Relaxed point defects in HoInIr (P-62m)

Each is one defect in a periodic cell, named by the atoms that it adds and removes. Nearby atoms may have rearranged, and its site needn't be the most stable one. Unless it was free, the lattice is the bulk crystal's, which may come from another functional.

One Ho vacancy (Ho17In18Ir18), relaxed in r2SCAN:
53
Lattice="3.7158 -6.436 7.8644 -7.4316 0 7.8644 -3.7158 -6.436 -7.8644" pbc="T T T"
Ir -3.634 -6.436 -5.96
Ho -6.706 -6.436 -2.055
Ho -2.225 -9.021 -1.968
Ir -3.723 -6.436 -1.992
Ho -2.225 -3.851 -1.968
In -0.976 -11.173 0.043
Ir -3.764 -10.697 0.008
Ir 0.008 -8.557 0.016
In -1.809 -6.436 -0.015
Ir 0.008 -4.315 0.016
Ir -3.764 -2.175 0.008
In -0.976 -1.699 0.043
In -4.74 -8.014 0.07
In -4.74 -4.858 0.07
In -8.976 -6.436 0.162
Ho -5.975 -10.297 1.946
Ho -5.975 -2.575 1.946
Ho -2.223 -9.018 1.983
Ir -3.61 -6.436 2.007
Ho 0.725 -6.436 1.973
Ho -2.223 -3.854 1.983
In -4.8 -8.065 3.835
In -9.077 -6.436 3.768
In -4.8 -4.807 3.835
In -0.934 -11.234 3.862
Ir -3.733 -10.726 3.876
Ir 0.035 -8.596 3.942
Ir 0.035 -4.276 3.942
Ir -3.733 -2.146 3.876
In -0.934 -1.638 3.862
Ir -7.484 -8.694 4.033
In -1.733 -6.436 3.962
Ir -7.484 -4.178 4.033
Ho -2.234 -9.067 5.842
Ir -3.755 -6.436 5.777
Ho -2.234 -3.805 5.842
Ho -5.907 -10.27 5.936
Ho -6.76 -6.436 5.896
Ho -5.907 -2.602 5.936
Ho 0.711 -6.436 5.972
Ir -3.698 -10.615 7.768
In -4.674 -8.042 7.807
In -1.853 -6.436 7.796
In -4.674 -4.83 7.807
Ir -3.698 -2.257 7.768
Ho -5.891 -10.203 9.825
Ir -3.716 -6.436 9.83
Ho 0.647 -6.436 9.8
Ho -5.891 -2.669 9.825
In -1.838 -6.436 11.834
In -4.66 -8.026 11.886
In -4.66 -4.846 11.886
Ir -3.648 -6.436 13.916
